Relaxed point defects in Pb4SCl6 (Imm2)

Each is one defect in a periodic cell, named by the atoms that it adds and removes. Nearby atoms may have rearranged, and its site needn't be the most stable one. Unless it was free, the lattice is the bulk crystal's, which may come from another functional.

Tl in place of one Pb atom (Cl30Pb19S5Tl, charge -1), relaxed in r2SCAN+rVV10:
55
Lattice="-6.3127 -7.4599 -4.6454 6.3127 -7.4599 4.6454 -8.4169 0 9.2909" pbc="T T T"
Tl -6.285 -7.47 -4.198
Cl -6.315 -9.25 -1.707
Cl -2.287 -12.865 -0.244
Cl -2.099 -2.157 -0.208
Pb -8.388 -7.518 0.266
Pb -0.04 -7.498 0.25
Pb -4.207 -7.325 0.257
Cl -4.291 -4.489 0.636
Cl -0.171 -10.348 0.689
Cl -4.189 -10.13 0.897
Cl 0.2 -4.676 0.9
S -10.537 -7.781 2.019
S 2.113 -7.768 2.019
S -2.127 -7.096 2.023
S -6.307 -7.167 2.053
Pb 2.124 -10.578 2.361
Pb -2.157 -4.034 2.442
Pb -6.315 -11.322 2.545
Pb -6.361 -4.257 2.546
Pb -2.066 -11.193 2.667
Cl -4.161 -13.259 2.797
Pb 2.214 -3.579 2.773
Cl -4.205 -1.873 2.832
Cl -0.105 -13.098 2.939
Cl -0.123 -9.474 4.331
Cl -8.366 -9.524 4.395
Cl -4.205 -9.421 4.429
Cl -8.466 -5.482 4.406
Cl -4.249 -5.375 4.451
Cl 0.118 -5.448 4.524
Pb -6.351 -7.525 4.841
Pb 2.162 -7.539 4.83
Pb -10.553 -7.417 4.814
Pb -2.13 -7.428 4.773
Cl -6.148 -12.131 5.397
Cl -2.282 -12.127 5.439
Cl -6.473 -2.881 5.385
Cl -1.995 -2.898 5.379
Pb -8.399 -12.051 7.121
Pb -4.241 -3.109 7.122
Pb -4.246 -11.048 7.338
Cl -2.1 -9.167 7.406
Cl -6.407 -5.745 7.445
Cl -6.309 -9.223 7.51
Cl -10.572 -9.089 7.466
Cl -2.057 -5.701 7.491
Cl -10.426 -5.637 7.521
Pb -8.359 -3.737 7.469
Cl -6.127 -12.747 9.051
Cl -6.239 -2.071 9.077
Pb -0.033 -7.565 9.462
Pb -4.195 -7.376 9.483
Cl -4.311 -4.602 10.044
Cl -3.972 -10.212 10.096
S -2.096 -7.274 11.229

Tl in place of one Pb atom (Cl30Pb19S5Tl, charge +1), loosely relaxed in r2SCAN+rVV10:
55
Lattice="-6.3127 -7.4599 -4.6454 6.3127 -7.4599 4.6454 -8.4169 0 9.2909" pbc="T T T"
Cl -6.243 -9.055 -2.137
Cl -2.375 -12.825 -0.182
Cl -2.075 -2.035 -0.155
Pb -0.041 -7.451 0.216
Pb -4.213 -7.314 0.24
Tl -0.009 -0.198 0.239
Pb -8.357 -7.494 0.254
Cl -4.315 -4.462 0.56
Cl -0.166 -10.279 0.743
Cl -4.339 -10.131 0.838
Cl 0.168 -4.666 0.876
S -10.438 -7.775 2.049
S -6.294 -7.116 2.049
S -2.149 -7.115 2.027
S 2.062 -7.731 2.07
Cl -0.124 -13.34 2.331
Pb 2.137 -10.539 2.348
Pb -2.223 -11.343 2.422
Pb -2.195 -4.303 2.455
Pb -6.337 -4.141 2.523
Pb -6.429 -11.309 2.634
Pb 2.237 -3.639 2.717
Cl -4.307 -13.303 2.861
Cl -4.382 -1.799 2.87
Cl -0.127 -9.454 4.287
Cl -8.332 -9.516 4.388
Cl -4.223 -9.498 4.428
Cl -4.223 -5.355 4.427
Cl -8.424 -5.451 4.452
Cl 0.035 -5.488 4.507
Pb -6.292 -7.504 4.792
Pb -2.139 -7.499 4.861
Pb -10.51 -7.368 4.906
Pb 2.009 -7.579 4.995
Cl -2.161 -12.102 5.301
Cl -1.936 -2.861 5.307
Cl -6.417 -2.892 5.446
Cl -6.246 -12.163 5.487
Pb -4.122 -3.192 7.113
Pb -8.337 -11.62 7.316
Pb -4.166 -11.058 7.256
Cl -2.066 -9.197 7.405
Pb -8.32 -3.904 7.368
Cl -10.495 -9.168 7.472
Cl -6.264 -5.786 7.519
Cl -10.434 -5.713 7.513
Cl -2.132 -5.699 7.483
Cl -6.272 -9.258 7.577
Cl -6.118 -12.762 9.099
Cl -6.27 -1.988 9.094
Pb 0.086 -7.592 9.636
Pb -4.243 -7.357 9.714
Cl -3.943 -10.201 10.107
Cl -4.222 -4.567 10.136
S -2.091 -7.136 11.689

Tl in place of one Pb atom (Cl30Pb19S5Tl, atomic moments summing to 0.7 μB), relaxed in r2SCAN+rVV10:
55
Lattice="-6.3127 -7.4599 -4.6454 6.3127 -7.4599 4.6454 -8.4169 0 9.2909" pbc="T T T"
Tl -6.3 -7.524 -4.39
Cl -6.262 -9.158 -1.896
Cl -2.278 -12.862 -0.152
Cl -2.098 -2.107 -0.208
Pb -8.36 -7.513 0.246
Pb -0.042 -7.476 0.236
Pb -4.226 -7.329 0.235
Cl -4.307 -4.482 0.599
Cl -0.154 -10.312 0.701
Cl -4.252 -10.132 0.876
Cl 0.189 -4.666 0.88
S -10.486 -7.769 2.031
S 2.086 -7.727 2.04
S -6.31 -7.161 2.039
S -2.138 -7.103 2.023
Pb 2.15 -10.546 2.375
Pb -2.168 -4.229 2.444
Pb -2.105 -11.31 2.528
Pb -6.356 -4.204 2.535
Pb -6.385 -11.311 2.563
Cl -0.078 -13.195 2.735
Cl -4.251 -13.292 2.839
Pb 2.184 -3.591 2.764
Cl -4.331 -1.831 2.834
Cl -0.113 -9.47 4.297
Cl -8.362 -9.52 4.404
Cl -4.213 -9.449 4.439
Cl -8.456 -5.469 4.435
Cl -4.235 -5.378 4.441
Cl 0.081 -5.466 4.521
Pb -6.319 -7.51 4.808
Pb -2.129 -7.48 4.814
Pb 2.102 -7.578 4.946
Pb -10.546 -7.393 4.865
Cl -1.986 -2.882 5.332
Cl -6.196 -12.132 5.438
Cl -2.234 -12.118 5.378
Cl -6.451 -2.884 5.41
Pb -4.2 -3.138 7.134
Pb -8.366 -11.804 7.209
Pb -4.195 -11.038 7.29
Cl -2.064 -9.179 7.405
Pb -8.351 -3.812 7.414
Cl -6.289 -9.222 7.542
Cl -10.538 -9.135 7.466
Cl -6.326 -5.755 7.488
Cl -10.439 -5.669 7.508
Cl -2.098 -5.705 7.492
Cl -6.149 -12.764 9.076
Cl -6.241 -2.048 9.087
Pb 0.055 -7.581 9.57
Pb -4.257 -7.361 9.606
Cl -3.957 -10.201 10.088
Cl -4.272 -4.582 10.094
S -2.092 -7.199 11.407
